Relaxed surfaces of W23Sn3Bi3 (Pma2)

Miller indices refer to the conventional cell with roughly a = 4.5 Å, b = 4.5 Å, c = 54.0 Å. A slab's termination, or an adsorbate's site, needn't be the most stable one. Unless it was free, the lattice is the bulk crystal's, which may come from another functional.

A (116) slab (24 Bi, 24 Sn and 184 W atoms), relaxed in r2SCAN+rVV10 with the first 88 atoms held:
232
Lattice="6.3433 0 0 -0.0051 57.222 0 0 0 26.7046" pbc="T T F"
W 0.002 33.377 11.252
W 3.174 33.377 11.253
W 1.588 38.378 11.335
W 4.759 38.378 11.335
W 0.001 43.363 11.411
W 3.173 43.363 11.411
W 1.587 48.353 11.489
W 4.758 48.353 11.489
W 1.591 1.105 11.643
W 4.763 1.105 11.643
W 0 53.339 11.566
W 3.172 53.339 11.566
W 0.005 6.106 11.725
W 3.176 6.106 11.725
W 1.589 11 11.768
W 4.763 10.999 11.77
Sn 0.002 16.023 11.857
Sn 3.178 16.021 11.861
Bi 3.114 26.421 12.098
Bi 0.064 26.381 12.213
W 1.591 31.452 12.258
W 4.757 31.454 12.253
W 0.002 36.349 12.301
W 3.174 36.349 12.301
W 1.588 41.351 12.383
W 4.759 41.351 12.383
W 0.001 46.338 12.46
W 3.173 46.338 12.46
W 1.587 51.325 12.537
W 4.758 51.325 12.537
W 0 56.314 12.615
W 3.172 56.314 12.615
W 1.591 4.078 12.692
W 4.763 4.078 12.692
W 0.005 9.081 12.774
W 3.176 9.081 12.774
Bi 6.288 19.147 12.898
Bi 3.235 19.107 13.009
Sn 0.001 29.221 13.148
Sn 3.177 29.22 13.152
W 1.588 34.369 13.284
W 4.76 34.369 13.284
W 0.002 39.331 13.352
W 3.174 39.331 13.352
W 1.588 44.323 13.431
W 4.759 44.323 13.431
W 0.001 49.311 13.508
W 3.173 49.311 13.508
W 1.587 54.3 13.586
W 4.758 54.3 13.586
W 0.006 2.069 13.664
W 3.177 2.069 13.665
W 1.591 7.035 13.734
W 4.763 7.035 13.734
Sn 0.005 12.213 13.879
Sn 3.176 12.213 13.878
Bi 3.114 22.06 13.923
Bi 0.065 22.02 14.039
W 0.003 32.322 14.244
W 3.175 32.322 14.244
W 1.588 37.324 14.326
W 4.76 37.324 14.326
W 0.002 42.308 14.402
W 3.174 42.308 14.402
W 1.588 47.298 14.48
W 4.759 47.298 14.48
W 1.592 0.05 14.634
W 4.763 0.05 14.634
W 0.001 52.284 14.557
W 3.173 52.284 14.557
W 0.006 5.052 14.716
W 3.177 5.052 14.716
W 1.592 9.944 14.761
W 4.762 9.945 14.759
Sn 3.174 14.968 14.848
Sn 0.007 14.966 14.852
Bi 6.286 25.366 15.089
Bi 3.237 25.326 15.204
W 1.586 30.399 15.244
W 4.764 30.398 15.25
W 0.003 35.294 15.292
W 3.175 35.294 15.292
W 1.588 40.296 15.374
W 4.76 40.296 15.374
W 0.002 45.283 15.451
W 3.174 45.283 15.451
W 1.588 50.27 15.528
W 4.759 50.27 15.528
W 0.001 41.404 7.628
W 1.597 46.368 7.654
W 4.749 46.367 7.653
W 0.001 51.357 7.73
W 3.172 51.356 7.731
Sn 0.008 14.016 7.843
Sn 3.173 13.981 7.787
Bi 3.033 24.38 7.849
W 1.587 56.339 7.808
W 4.757 56.339 7.809
W 0.005 4.097 7.885
W 3.177 4.098 7.885
W 1.594 9.143 7.911
W 4.759 9.137 7.911
Bi 0.091 24.361 8.109
W 0 34.503 8.427
W 3.176 34.503 8.424
W 0.001 44.489 8.445
W 1.584 39.475 8.479
W 4.762 39.475 8.48
W 3.173 44.477 8.466
W 1.584 49.461 8.513
W 4.76 49.461 8.513
W 1.584 11.734 8.618
W 4.769 11.732 8.613
W 0 54.446 8.589
W 3.172 54.444 8.588
W 1.591 2.196 8.665
W 4.763 2.196 8.665
W 0.005 7.165 8.742
W 3.177 7.164 8.742
Sn 0.001 16.821 8.93
Sn 3.178 16.767 8.943
Bi 3.237 27.414 9.2
W 1.592 32.7 9.207
W 4.755 32.692 9.209
Bi 6.252 27.394 9.274
W 0.002 37.52 9.308
W 3.173 37.469 9.337
W 1.57 42.396 9.373
W 4.776 42.396 9.373
W 0.001 47.409 9.46
W 3.173 47.405 9.462
W 1.587 52.394 9.538
W 4.758 52.394 9.538
W 0.005 0.16 9.618
W 3.177 0.159 9.618
W 1.591 5.141 9.681
W 4.763 5.141 9.681
W 0.004 10.054 9.828
W 3.177 10.057 9.827
Bi 0.059 20.052 9.965
Sn 0.014 30.412 9.96
Sn 3.165 30.397 9.958
Bi 3.106 19.903 10.08
W 1.588 35.483 10.279
W 4.759 35.482 10.279
W 0.002 40.396 10.409
W 3.173 40.416 10.373
Bi 3.219 23.016 10.521
W 1.589 45.371 10.463
W 4.757 45.371 10.464
W 0.001 50.367 10.534
W 3.172 50.365 10.535
W 1.586 55.351 10.613
W 4.758 55.351 10.613
W 0.005 3.12 10.695
W 3.177 3.12 10.695
W 1.591 8.056 10.744
W 4.762 8.057 10.743
Sn 0.003 13.18 10.77
Sn 3.177 13.181 10.754
Bi 6.233 23.044 10.805
W 0.001 55.253 15.585
W 3.173 55.253 15.586
W 1.591 2.999 15.666
W 4.763 2.999 15.666
W 0.005 7.999 15.762
W 3.177 8 15.761
Bi 0.035 18.079 16.175
Sn 0.01 28.246 16.292
Sn 3.17 28.243 16.293
W 1.589 33.345 16.271
W 4.761 33.345 16.269
W 0.002 38.26 16.335
W 3.174 38.274 16.299
W 1.588 43.243 16.444
W 4.759 43.243 16.444
W 0.002 48.241 16.514
W 3.173 48.239 16.519
Bi 3.124 17.935 16.609
W 1.588 53.227 16.582
W 4.758 53.227 16.582
W 0.006 0.97 16.656
W 3.178 0.97 16.656
W 1.591 5.901 16.727
W 4.764 5.901 16.727
Bi 3.234 21.143 16.849
Bi 6.264 21.095 16.992
Sn 0.005 10.937 17.063
Sn 3.177 10.948 17.078
W 0.005 31.337 17.189
W 3.174 31.334 17.188
W 1.601 36.289 17.352
W 4.748 36.288 17.353
W 0.003 41.23 17.367
W 3.174 41.178 17.395
Sn 0.01 13.933 17.517
Sn 3.184 13.9 17.519
W 1.586 46.188 17.466
W 4.762 46.188 17.466
W 0.002 51.179 17.547
W 3.173 51.177 17.548
W 1.587 56.16 17.615
W 4.758 56.16 17.615
W 0.006 3.872 17.69
W 3.177 3.873 17.691
W 1.593 8.676 17.817
W 4.761 8.676 17.818
Bi 0.088 24.595 18.167
W 0.004 34.215 18.239
W 1.594 39.22 18.226
W 4.754 39.22 18.226
W 0.002 44.287 18.248
Bi 3.1 24.525 18.257
W 3.175 34.202 18.265
W 3.174 44.291 18.25
W 1.586 49.28 18.326
W 4.76 49.28 18.326
W 1.59 29.646 18.433
W 4.764 29.634 18.399
W 0.001 54.255 18.389
W 3.173 54.258 18.39
W 1.592 1.979 18.481
W 4.763 1.979 18.481
W 0.006 6.866 18.586
W 3.176 6.862 18.583
Bi 6.308 16.618 18.841
W 4.766 32.245 19.1
W 1.584 32.254 19.105
W 3.174 37.291 19.084
Bi 3.226 16.325 19.241
Sn 3.192 27.414 19.285
Sn 6.336 27.411 19.284

A (114) slab (24 Bi, 24 Sn and 184 W atoms), relaxed in r2SCAN+rVV10 with the first 90 atoms held:
232
Lattice="6.3433 0 0 -0.0034 55.4362 0 0 0 26.9351" pbc="T T F"
W 0.004 2.873 11.222
W 3.176 2.873 11.222
W 1.588 37.29 11.168
W 4.759 37.29 11.168
W 0.001 45.304 11.423
W 3.173 45.304 11.423
W 1.589 10.891 11.478
W 4.761 10.891 11.478
Sn 0.004 32.158 11.592
Sn 3.172 32.159 11.588
Sn 0.005 18.897 11.733
Sn 3.172 18.898 11.728
W 1.587 53.341 11.683
W 4.758 53.341 11.683
W 0.004 5.946 11.944
W 3.176 5.946 11.944
W 1.588 40.34 11.885
W 4.759 40.341 11.885
W 0.001 48.375 12.144
W 3.173 48.375 12.144
W 1.59 13.894 12.185
W 4.76 13.894 12.183
W 0.002 35.359 12.343
W 3.174 35.359 12.343
W 1.59 0.976 12.405
W 4.762 0.976 12.405
Bi 3.116 22.116 12.427
Bi 0.062 22.089 12.542
W 1.588 43.409 12.606
W 4.759 43.409 12.606
W 0.004 9.025 12.668
W 3.176 9.025 12.668
W 0.001 51.444 12.866
W 3.173 51.444 12.866
W 1.59 4.044 13.126
W 4.762 4.044 13.126
Bi 6.285 25.123 13.132
W 0.002 38.428 13.064
W 3.174 38.428 13.064
Bi 3.236 25.095 13.251
W 1.588 46.477 13.327
W 4.759 46.477 13.327
W 0.004 12.096 13.39
W 3.176 12.096 13.39
W 4.757 33.556 13.545
W 1.591 33.555 13.55
W 0.001 54.513 13.588
W 3.173 54.513 13.587
W 1.59 7.113 13.848
W 4.762 7.113 13.848
W 0.002 41.506 13.788
W 3.174 41.506 13.788
Bi 3.114 28.536 13.934
W 1.588 49.548 14.049
W 4.759 49.548 14.049
Sn 0.003 15.329 14.149
Bi 0.064 28.508 14.053
Sn 3.176 15.328 14.151
W 0.005 2.147 14.309
W 3.176 2.147 14.309
W 1.588 36.565 14.255
W 4.76 36.565 14.255
W 0.002 44.578 14.51
W 3.174 44.578 14.51
W 1.59 10.165 14.565
W 4.762 10.165 14.565
Sn 0.001 31.433 14.676
Sn 3.177 31.432 14.68
Sn 0.002 18.172 14.816
Sn 3.178 18.171 14.821
W 1.588 52.615 14.77
W 4.759 52.615 14.77
W 0.005 5.22 15.032
W 3.176 5.22 15.032
W 1.588 39.615 14.972
W 4.76 39.615 14.972
W 0.002 47.649 15.232
W 3.174 47.649 15.232
W 1.589 13.169 15.27
W 4.763 13.168 15.272
W 0.003 34.633 15.43
W 3.175 34.634 15.43
W 1.591 0.25 15.492
W 4.763 0.25 15.492
Bi 6.288 21.39 15.514
Bi 3.235 21.363 15.629
W 1.588 42.683 15.694
W 4.76 42.683 15.694
W 0.005 8.299 15.756
W 3.176 8.299 15.756
Bi 3.143 30.412 7.425
W 1.643 35.584 7.367
W 4.71 35.587 7.366
W 3.151 0.432 7.618
W 0.038 0.484 7.634
Bi 0.052 30.315 7.796
W 3.198 42.854 7.815
W 6.315 42.915 7.836
W 1.566 8.53 7.878
W 4.782 8.533 7.884
Sn 0.002 16.503 7.948
Sn 3.178 16.5 7.97
W 1.345 38.059 8.104
W 5.003 38.06 8.103
W 1.582 50.932 8.087
W 4.757 50.937 8.078
Sn 0.004 33.294 8.178
Sn 3.177 33.292 8.19
W 6.212 3.445 8.268
W 3.312 3.743 8.299
W 1.798 11.694 8.478
W 4.554 11.684 8.475
W 0.149 45.853 8.465
W 3.032 46.209 8.497
W 1.591 54.09 8.609
W 4.751 54.1 8.596
W 3.171 6.704 8.836
Sn 0.007 19.388 8.757
Sn 3.166 19.405 8.769
W 1.611 41.076 8.787
W 4.738 41.07 8.807
W 0.009 6.72 8.852
W 1.566 14.323 8.971
W 4.786 14.317 8.967
W 3.176 49.116 9.046
W 6.332 49.142 9.045
W 1.604 1.721 9.284
W 4.73 1.684 9.316
Bi 3.259 22.814 9.317
W 0.003 36.14 9.311
W 3.175 36.185 9.281
Bi 6.236 22.684 9.382
W 0.005 9.749 9.549
W 1.626 44.107 9.516
W 4.744 44.146 9.485
W 3.175 9.708 9.59
W -0.003 52.166 9.772
W 3.173 52.164 9.767
W 1.591 4.772 9.994
W 4.776 4.792 10.04
W 0.004 39.201 10.045
W 3.172 39.177 9.951
Bi 0.085 25.666 10.055
Bi 3.084 25.766 10.219
W 4.757 47.202 10.209
W 0.004 12.747 10.316
Bi 3.213 29.431 10.271
W 1.57 47.219 10.253
W 3.176 12.779 10.366
W 1.596 34.268 10.427
W 4.753 34.265 10.43
W 0.005 55.228 10.521
W 3.163 55.22 10.529
Bi 6.314 29.331 10.64
W 0 42.228 10.725
W 3.183 42.219 10.738
W 1.582 7.826 10.776
W 4.77 7.825 10.776
Sn 0.003 15.967 10.971
Sn 3.175 15.975 10.976
W 1.582 50.262 10.984
W 4.76 50.266 10.979
W 0.004 50.726 15.935
W 3.17 50.726 15.933
W -0.001 37.724 16.135
W 3.176 37.721 16.136
W 1.589 3.329 16.194
W 4.771 3.334 16.188
Bi 0.092 24.432 16.432
W 1.597 45.768 16.387
W 4.756 45.761 16.396
W 3.182 11.347 16.468
W 6.339 11.349 16.47
Bi 3.111 24.526 16.601
W 1.604 32.846 16.719
W 4.744 32.845 16.728
W 0.003 53.786 16.706
W 3.159 53.769 16.665
W 1.596 6.345 16.896
Bi 3.22 27.946 16.894
W 3.173 40.79 16.906
W 6.334 40.768 16.856
W 4.763 6.372 16.967
Bi 6.279 27.814 17.025
W 1.586 48.822 17.149
W 4.761 48.823 17.143
W 3.207 1.435 17.403
W 6.334 1.399 17.433
W 1.592 35.861 17.361
W 4.758 35.857 17.362
Sn 0.012 14.457 17.464
Sn 3.166 14.458 17.47
W 1.586 9.388 17.636
Sn 3.144 17.414 17.646
Sn 6.32 17.419 17.642
W 3.164 43.835 17.633
W 0.031 43.87 17.6
W 4.763 9.356 17.691
Sn 0.007 30.779 17.9
W 1.582 51.846 17.867
W 4.765 51.871 17.87
W 3.197 4.463 18.141
W 6.329 4.466 18.125
W 1.594 38.9 18.071
W 4.753 38.884 18.071
W 0.008 33.994 18.345
W 0.008 46.882 18.318
W 3.172 46.896 18.307
W 1.587 12.212 18.435
W 4.763 12.258 18.433
Sn 3.164 30.949 18.375
W 3.17 33.982 18.376
W 4.632 54.795 18.414
W 1.712 55.105 18.44
Bi 0.096 20.52 18.644
W 1.434 41.812 18.624
W 4.921 42.083 18.645
W 0.229 7.467 18.719
W 2.954 7.507 18.726
Bi 3.092 20.555 18.653
W 0.002 50.049 18.835
W 3.178 50.054 18.829
W 0 37.082 19.046
W 1.57 2.644 19.078
W 4.78 2.682 19.11
W 3.179 37.091 19.052
W 1.617 45.118 19.298
W 4.724 45.066 19.285
W 3.229 10.511 19.412
W 6.295 10.518 19.416
Bi 6.262 23.497 19.353
Bi 3.275 23.515 19.497

A (116) slab (24 Bi, 24 Sn and 184 W atoms), relaxed in r2SCAN+rVV10 with the first 85 atoms held:
232
Lattice="6.3433 0 0 -0.0051 57.222 0 0 0 26.5609" pbc="T T F"
W 1.588 4.27 11.118
W 4.76 4.27 11.117
W 0.002 9.271 11.2
W 3.174 9.271 11.2
W 1.588 14.163 11.244
W 4.758 14.164 11.243
Sn 0.004 19.186 11.335
Sn 3.171 19.187 11.331
Bi 6.283 29.586 11.572
Bi 3.233 29.545 11.687
W 1.583 34.619 11.727
W 4.76 34.617 11.733
W 0 39.514 11.775
W 3.171 39.514 11.775
W 1.585 44.515 11.857
W 4.757 44.515 11.857
W -0.001 49.502 11.934
W 3.17 49.502 11.934
W 1.584 54.489 12.011
W 4.756 54.489 12.011
W 0.003 2.256 12.089
W 3.175 2.256 12.089
W 1.588 7.243 12.166
W 4.76 7.243 12.166
W 0.002 12.246 12.248
W 3.174 12.245 12.249
Bi 3.114 22.311 12.372
Bi 0.06 22.272 12.484
Sn 0.003 32.384 12.626
Sn 3.17 32.386 12.622
W 1.586 37.533 12.758
W 4.757 37.533 12.758
W 0 42.496 12.827
W 3.171 42.496 12.827
W 1.585 47.487 12.905
W 4.757 47.487 12.905
W -0.001 52.476 12.983
W 3.17 52.476 12.983
W 1.589 0.242 13.06
W 4.761 0.242 13.06
W 0.003 5.233 13.139
W 3.175 5.233 13.139
W 1.589 10.199 13.209
W 4.76 10.199 13.208
Sn 0.001 15.378 13.352
Sn 3.175 15.377 13.354
Bi 6.284 25.225 13.398
Bi 3.234 25.184 13.513
W 0 35.486 13.718
W 3.172 35.486 13.718
W 1.586 40.488 13.8
W 4.758 40.488 13.8
W 0 45.472 13.876
W 3.171 45.472 13.876
W 1.585 50.462 13.954
W 4.757 50.463 13.954
W -0.001 55.449 14.031
W 3.17 55.449 14.031
W 1.589 3.215 14.109
W 4.761 3.215 14.109
W 0.003 8.216 14.191
W 3.175 8.216 14.191
W 1.587 13.109 14.234
W 4.761 13.109 14.235
Sn 0 18.132 14.322
Sn 3.176 18.131 14.326
Bi 3.112 28.531 14.564
Bi 0.062 28.49 14.679
W 1.589 33.562 14.724
W 4.756 33.564 14.719
W 0 38.459 14.766
W 3.172 38.459 14.766
W 1.586 43.46 14.848
W 4.758 43.46 14.848
W 0 48.447 14.925
W 3.171 48.447 14.925
W 1.585 53.434 15.002
W 4.757 53.434 15.002
W 0.004 1.201 15.08
W 3.176 1.201 15.08
W 1.589 6.188 15.157
W 4.761 6.188 15.157
W 0.003 11.191 15.24
W 3.174 11.191 15.24
Bi 6.286 21.256 15.363
Bi 6.188 27.616 7.245
Sn -0.001 17.214 7.467
Sn 3.173 17.233 7.499
Bi 3.252 27.487 7.58
W 0.001 37.676 7.91
W 3.17 37.674 7.908
W 1.585 42.583 8.012
W 4.757 42.581 8.011
W -0.001 47.529 8.102
W 3.17 47.529 8.102
W 1.584 52.506 8.177
W 4.756 52.506 8.177
W 0.003 0.272 8.258
W 3.175 0.272 8.258
W 1.588 5.266 8.322
W 4.76 5.266 8.322
W 0.003 10.209 8.388
W 3.174 10.208 8.388
W 1.589 15.028 8.434
W 4.756 15.029 8.439
Sn 3.161 20.033 8.459
Sn 6.332 20.039 8.451
Bi 0.069 30.602 8.691
Bi 3.086 30.553 8.738
W 1.585 35.869 8.696
W 4.757 35.874 8.693
W -0.001 40.686 8.802
W 3.171 40.687 8.802
W 1.585 45.625 8.877
W 4.757 45.626 8.876
W -0.001 50.609 8.954
W 3.17 50.61 8.954
W 1.584 55.592 9.033
W 4.756 55.592 9.033
W 0.003 3.364 9.1
W 3.174 3.364 9.1
W 1.588 8.311 9.165
W 4.76 8.311 9.165
W 0.002 13.188 9.245
W 3.173 13.19 9.246
Sn 3.182 33.57 9.434
Sn 6.333 33.578 9.435
Bi 6.247 23.131 9.494
Bi 3.206 23.254 9.48
W 1.586 38.658 9.76
W 4.757 38.658 9.761
W -0.001 43.592 9.834
W 3.171 43.592 9.834
Bi 0.025 26.25 9.913
W 1.585 48.559 9.909
W 4.756 48.56 9.909
W -0.002 53.546 9.985
W 3.17 53.546 9.985
W 1.589 1.313 10.06
W 4.761 1.312 10.06
W 0.002 6.3 10.143
W 3.174 6.3 10.143
W 1.588 11.237 10.219
W 4.759 11.236 10.219
Bi 3.038 26.248 10.312
Sn 0.005 16.435 10.403
Sn 3.171 16.436 10.412
W -0.001 36.565 10.737
W 3.172 36.562 10.736
W 1.585 41.564 10.826
W 4.757 41.564 10.825
W -0.001 46.533 10.906
W 3.171 46.533 10.906
W 1.585 51.515 10.982
W 4.756 51.515 10.982
W -0.002 56.504 11.06
W 3.17 56.504 11.06
W 1.586 36.504 15.746
W 4.758 36.504 15.747
Sn 3.179 31.408 15.766
Sn 6.339 31.41 15.758
W 0 41.444 15.798
W 3.172 41.443 15.797
W 1.585 46.436 15.878
W 4.757 46.436 15.878
Bi 3.2 21.104 15.997
W -0.001 51.421 15.955
W 3.171 51.422 15.955
W 1.585 56.407 16.031
W 4.756 56.407 16.031
W 0.004 4.165 16.111
W 3.175 4.166 16.111
W 1.589 9.118 16.193
W 4.761 9.119 16.193
Bi 0.066 24.284 16.273
Sn 0.003 14.128 16.546
Bi 3.094 24.221 16.481
Sn 3.173 14.127 16.563
W 0 34.502 16.665
W 3.175 34.502 16.666
W 1.586 39.421 16.811
W 4.758 39.421 16.81
W 0 44.404 16.873
W 3.171 44.404 16.873
Sn 3.161 17.072 17.012
Sn 6.338 17.147 17.029
W 1.585 49.393 16.952
W 4.757 49.393 16.952
W -0.001 54.377 17.028
W 3.171 54.377 17.028
W 1.59 2.137 17.104
W 4.761 2.137 17.104
W 0.003 7.094 17.162
W 3.175 7.096 17.16
W 1.586 11.874 17.274
W 4.763 11.875 17.273
Bi 3.255 27.769 17.646
Bi 6.27 27.702 17.732
W 0.001 37.39 17.748
W 3.172 37.392 17.748
W 1.586 42.366 17.827
W 4.758 42.367 17.826
W 1.588 32.807 17.874
W 4.762 32.817 17.904
W 0 47.344 17.903
W 3.171 47.344 17.903
W 1.585 52.332 17.981
W 4.757 52.332 17.981
W 0.004 0.089 18.058
W 3.176 0.089 18.058
W 1.589 5.058 18.151
W 4.762 5.057 18.151
W 0.003 9.978 18.21
W 3.175 9.984 18.207
Bi 0.051 19.947 18.161
W 1.587 35.409 18.576
W 4.757 35.419 18.58
W -0.001 40.464 18.607
W 3.173 40.464 18.607
Bi 3.109 19.569 18.654
Sn 0.017 30.578 18.744
W 1.586 45.448 18.682
W 4.757 45.448 18.682
Sn 3.163 30.58 18.773
W -0.001 50.433 18.758
W 3.171 50.433 18.758
W 1.585 55.416 18.837
W 4.756 55.416 18.837
W 0.004 3.169 18.921
W 3.175 3.169 18.921
W 1.591 8.042 18.981
W 4.759 8.043 18.982

A (113) slab (24 Bi, 24 Sn and 184 W atoms), relaxed in r2SCAN+rVV10 with the first 86 atoms held:
232
Lattice="6.3433 0 0 3.1691 54.7974 0 0 0 27.0489" pbc="T T F"
W 4.758 48.487 11.234
W 7.929 48.487 11.234
W 1.587 12.854 11.392
W 4.759 12.853 11.392
W 3.172 40.436 11.425
W 6.344 40.436 11.425
W 3.174 4.834 11.589
W 6.345 4.834 11.589
Bi 3.114 24.114 11.707
Bi 6.404 24.093 11.824
W 4.758 51.594 11.782
W 7.929 51.594 11.782
W 1.588 15.892 11.929
W 4.758 15.892 11.927
W 3.172 43.55 11.974
W 6.344 43.55 11.974
W 3.174 7.943 12.137
W 6.345 7.943 12.137
Bi 6.284 27.156 12.242
W 4.756 35.599 12.179
W 7.933 35.598 12.185
W 4.758 54.697 12.329
W 7.929 54.697 12.329
Bi 3.234 27.135 12.362
W 3.172 46.658 12.522
W 6.344 46.658 12.522
W 3.174 11.058 12.686
W 6.345 11.058 12.686
W 4.758 38.643 12.719
W 7.93 38.643 12.719
W 1.588 3.007 12.877
W 4.76 3.007 12.877
Bi 3.112 30.609 12.851
Bi 6.406 30.587 12.971
W 3.172 49.765 13.07
W 6.344 49.765 13.07
W 3.174 14.164 13.234
W 6.345 14.164 13.233
W 4.758 41.729 13.263
W 7.93 41.729 13.263
W 1.588 6.111 13.424
W 4.76 6.111 13.424
Sn 3.175 33.542 13.432
Sn 6.342 33.543 13.428
W 3.172 52.87 13.617
W 6.344 52.87 13.617
Sn 3.175 17.435 13.811
Sn 6.345 17.435 13.81
W 4.758 44.833 13.81
W 7.93 44.833 13.81
W 1.588 9.215 13.971
W 4.76 9.215 13.971
W 3.173 36.781 14.001
W 6.345 36.781 14.001
W 3.175 1.177 14.164
W 6.346 1.177 14.164
Sn 3.176 20.31 14.32
Sn 6.343 20.311 14.315
W 4.758 47.936 14.357
W 7.93 47.936 14.357
W 1.589 12.303 14.516
W 4.76 12.303 14.516
W 3.173 39.885 14.548
W 6.345 39.885 14.548
W 3.175 4.284 14.712
W 6.346 4.284 14.712
Bi 6.286 23.563 14.831
Bi 3.233 23.543 14.947
W 4.758 51.043 14.905
W 7.93 51.043 14.905
W 1.587 15.341 15.051
W 4.761 15.341 15.052
W 3.173 42.999 15.097
W 6.345 42.999 15.097
W 3.175 7.392 15.26
W 6.346 7.392 15.26
W 4.762 35.047 15.308
W 7.928 35.048 15.303
Bi 3.113 26.606 15.365
Bi 6.407 26.584 15.486
W 4.758 54.146 15.452
W 7.93 54.146 15.452
W 3.173 46.108 15.645
W 6.345 46.108 15.645
W 3.175 10.507 15.809
W 6.346 10.507 15.809
Sn 3.176 18.216 7.529
Sn 6.342 18.23 7.52
W 3.134 53.929 7.581
W 6.385 53.991 7.593
W 4.735 45.863 7.758
W 7.953 45.907 7.786
W 1.569 10.28 7.938
W 4.777 10.296 7.943
W 3.219 38.009 7.904
W 6.298 38 7.897
W 3.014 2.111 8.044
W 0.161 2.423 8.076
Sn 6.34 21.161 8.111
Sn 3.162 21.157 8.164
W 7.798 48.895 8.249
W 4.551 13.448 8.344
W 1.793 13.475 8.348
W 4.889 49.205 8.259
W 2.949 41.024 8.415
W 6.557 41.131 8.422
W 6.15 5.182 8.547
W 3.346 5.52 8.602
Bi 3.253 24.581 8.596
W 4.742 52.167 8.642
W 1.562 16.118 8.674
W 4.786 16.105 8.666
Bi 6.242 24.487 8.652
W 7.941 52.185 8.664
W 3.192 44.134 8.842
W 6.324 44.134 8.825
W 3.167 8.505 9
W 6.359 8.528 9.012
W 4.763 36.326 8.974
W 7.92 36.366 8.971
Bi 6.428 27.507 9.119
W 1.556 0.435 9.229
W 4.768 0.466 9.206
Bi 3.063 27.58 9.214
W 3.187 47.23 9.364
W 6.311 47.198 9.393
W 6.348 11.598 9.531
W 4.759 39.272 9.55
W 3.172 11.559 9.577
W 7.917 39.242 9.607
W 1.613 3.583 9.746
W 4.725 3.528 9.752
Bi 3.222 31.187 9.88
W 3.171 50.315 9.902
W 6.354 50.333 9.949
Bi 6.284 31.146 10.028
W 6.346 14.633 10.126
Sn 3.161 34.211 10.091
Sn 6.352 34.197 10.098
W 4.761 42.294 10.105
W 3.175 14.668 10.17
W 7.933 42.324 10.174
W 1.592 6.662 10.257
W 4.772 6.679 10.304
W 3.16 53.403 10.52
W 6.349 53.403 10.505
Sn 6.344 17.846 10.568
Sn 3.175 17.855 10.563
W 4.751 45.369 10.712
W 7.935 45.374 10.705
W 4.769 9.748 10.868
W 1.581 9.753 10.867
W 3.177 37.357 10.885
W 6.334 37.354 10.885
W 3.166 1.71 11.083
W 6.347 1.729 11.074
Sn 3.174 20.764 11.145
Sn 6.348 20.759 11.083
W 4.76 38.127 15.813
W 7.931 38.127 15.815
W 1.598 2.473 15.955
W 4.759 2.454 15.967
W 3.16 49.24 16.165
W 6.35 49.226 16.175
W 3.186 13.594 16.348
W 6.345 13.591 16.351
W 4.768 41.207 16.369
W 7.923 41.206 16.37
W 1.583 5.572 16.533
W 4.77 5.572 16.519
Bi 3.195 30.21 16.452
W 3.159 52.309 16.733
Sn 3.174 33.186 16.805
Sn 6.345 33.168 16.783
W 6.337 52.326 16.771
Bi 6.309 30.116 16.916
W 4.772 44.265 16.936
W 7.932 44.289 16.981
W 1.584 8.619 17.065
W 4.756 8.644 17.132
W 3.174 36.314 17.051
W 6.345 36.338 17.096
Sn 3.168 16.778 17.16
Sn 6.357 16.763 17.17
Sn 6.363 19.746 17.179
Sn 3.185 19.778 17.203
W 3.15 0.605 17.298
W 0.04 0.657 17.29
W 4.728 47.408 17.48
W 7.94 47.373 17.517
W 1.609 11.701 17.629
W 3.172 39.408 17.642
W 4.759 11.672 17.683
W 6.347 39.361 17.693
W 3.207 3.743 17.818
W 6.337 3.716 17.837
Bi 6.446 22.966 17.985
W 4.755 50.487 18.042
W 7.921 50.467 18.027
Bi 3.095 23.093 18.059
W 3.168 42.436 18.244
W 6.353 42.416 18.232
W 1.598 14.574 18.258
W 4.757 14.618 18.254
W 3.196 6.801 18.402
W 6.326 6.801 18.383
W 4.59 53.448 18.44
Bi 6.256 26.002 18.534
Bi 3.283 26.169 18.481
W 8.124 53.797 18.492
W 4.782 34.911 18.612
W 7.908 34.899 18.611
W 3.312 45.422 18.616
W 6.205 45.701 18.629
W 2.967 9.779 18.815
W 6.572 9.947 18.824
W 4.547 37.548 18.89
W 8.146 37.529 18.887
W 4.616 1.753 18.964
W 1.729 2.072 18.994
W 3.149 48.744 19.106
W 6.374 48.701 19.1
W 6.291 12.926 19.332
W 3.223 12.952 19.339
W 4.778 40.655 19.298
W 7.908 40.659 19.305
W 1.555 5.001 19.444
W 4.794 5.051 19.464
Bi 3.136 29.999 19.474
Bi 6.369 30.049 19.959
Sn 6.339 33.016 19.98
Sn 3.18 33.005 20.076
